Relaxed structures: MgAl2S4 on GeBi2Te4

In the stack, the two sheets are strained by up to about 3% to share a cell.

The stack (Al8Bi6Ge3Mg4S16Te12), relaxed in r2SCAN+rVV10:
49
Lattice="7.4211 0 0 -3.7106 6.4269 0 0 0 37.5139" pbc="T T F"
Te -0.001 0.001 6.978
Te 3.71 2.143 6.979
Te -0.001 4.285 6.979
Bi 4.947 0 8.736
Bi 1.236 2.143 8.736
Bi -2.475 4.285 8.736
Te 2.473 4.285 10.85
Te 2.473 0.001 10.851
Te -1.237 2.143 10.851
Ge 0.001 0.001 12.502
Ge 3.709 2.143 12.51
Ge -0.002 4.284 12.51
Te 4.947 0.002 14.157
Te 1.235 2.139 14.154
Te -2.473 4.287 14.155
Bi 2.478 0.001 16.262
Bi 6.18 2.145 16.262
Bi 2.471 4.282 16.263
Te 3.712 2.146 18.03
Te 0.005 4.287 18.028
Te 3.701 6.422 17.996
S 4.023 0.168 21.534
S -1.549 3.38 21.537
S 2.166 3.386 21.534
S 0.317 0.174 21.581
Al 2.176 1.247 22.484
Al 5.871 1.244 22.483
Al 4.021 4.449 22.484
Al 0.31 4.454 22.476
S 2.167 1.24 24.638
S 5.872 1.239 24.638
S 4.018 4.449 24.639
S 0.307 4.451 24.633
Mg 0.31 0.166 26.014
Mg 4.021 0.167 26.015
Mg -1.545 3.38 26.015
Mg 2.166 3.38 26.015
S 0.31 2.312 27.397
S 4.02 2.312 27.398
S -1.546 5.526 27.397
S 2.165 5.525 27.397
Al 0.311 2.314 29.555
Al 4.022 2.314 29.555
Al -1.544 5.527 29.555
Al 2.166 5.527 29.555
S 0.311 0.172 30.497
S 4.022 0.171 30.497
S -1.544 3.385 30.497
S 2.167 3.385 30.497
